Relaxed crystal structures

NaHf2VF11 (C2/m), relaxed in r2SCAN:
{"group": "C2/m", "cell": {"a": 9.143, "b": 6.743, "c": 7.749, "beta": 116.18}, "sites": [["Na", "2a", 0, 0, 0], ["Hf", "4i", 0.4963, 0, 0.7661], ["V", "2c", 0, 0, 0.5], ["F", "2d", 0, 0.5, 0.5], ["F", "4g", 0, 0.33, 0], ["F", "4i", 0.2515, 0, 0.6484], ["F", "4i", 0.2661, 0, 0.1077], ["F", "8j", 0.0129, 0.2072, 0.3076]]}

Cs3Hf2F11 (I4/mmm), relaxed in r2SCAN:
{"group": "I4/mmm", "cell": {"a": 6.393, "c": 17.352}, "sites": [["Cs", "2b", 0, 0, 0.5], ["Cs", "4d", 0, 0.5, 0.25], ["Hf", "4e", 0, 0, 0.1194], ["F", "2a", 0, 0, 0], ["F", "4e", 0, 0, 0.2334], ["F", "16m", 0.2202, 0.2202, 0.1192]]}

CsNaHfF6 (P4/nmm), relaxed in r2SCAN:
{"group": "P4/nmm", "origin": 1, "cell": {"a": 5.983, "c": 9.721}, "sites": [["Cs", "2a", 0, 0, 0], ["Hf", "2c", 0, 0.5, 0.2662], ["Na", "2c", 0, 0.5, 0.6941], ["F", "2c", 0, 0.5, 0.0542], ["F", "2c", 0, 0.5, 0.4679], ["F", "8j", 0.2363, 0.7363, 0.2461]]}

CsAgHfF6 (P4/nmm), relaxed in r2SCAN:
{"group": "P4/nmm", "origin": 1, "cell": {"a": 6.273, "c": 9.233}, "sites": [["Cs", "2a", 0, 0, 0], ["Hf", "2c", 0, 0.5, 0.258], ["Ag", "2c", 0, 0.5, 0.7267], ["F", "2c", 0, 0.5, 0.0345], ["F", "2c", 0, 0.5, 0.47], ["F", "8j", 0.2254, 0.7254, 0.2373]]}

KLiHfF6 (P4/nmm), relaxed in r2SCAN:
{"group": "P4/nmm", "origin": 1, "cell": {"a": 5.61, "c": 8.526}, "sites": [["K", "2a", 0, 0, 0], ["Hf", "2c", 0, 0.5, 0.27], ["Li", "2c", 0, 0.5, 0.7218], ["F", "2c", 0, 0.5, 0.0278], ["F", "2c", 0, 0.5, 0.4996], ["F", "8j", 0.2503, 0.7503, 0.2403]]}

K2HfF6 (Cccm), relaxed in r2SCAN:
{"group": "Cccm", "cell": {"a": 6.414, "b": 11.34, "c": 7.545}, "sites": [["K", "8l", 0.0135, 0.3012, 0], ["Hf", "4a", 0, 0, 0.25], ["F", "8l", 0.1337, 0.07, 0], ["F", "16m", 0.2093, 0.1272, 0.3099]]}

NaTlHfF6 (P4/nmm), relaxed in r2SCAN:
{"group": "P4/nmm", "origin": 1, "cell": {"a": 6.059, "c": 8.707}, "sites": [["Tl", "2a", 0, 0, 0], ["Hf", "2c", 0, 0.5, 0.2571], ["Na", "2c", 0, 0.5, 0.736], ["F", "2c", 0, 0.5, 0.0184], ["F", "2c", 0, 0.5, 0.481], ["F", "8j", 0.2331, 0.7331, 0.2337]]}
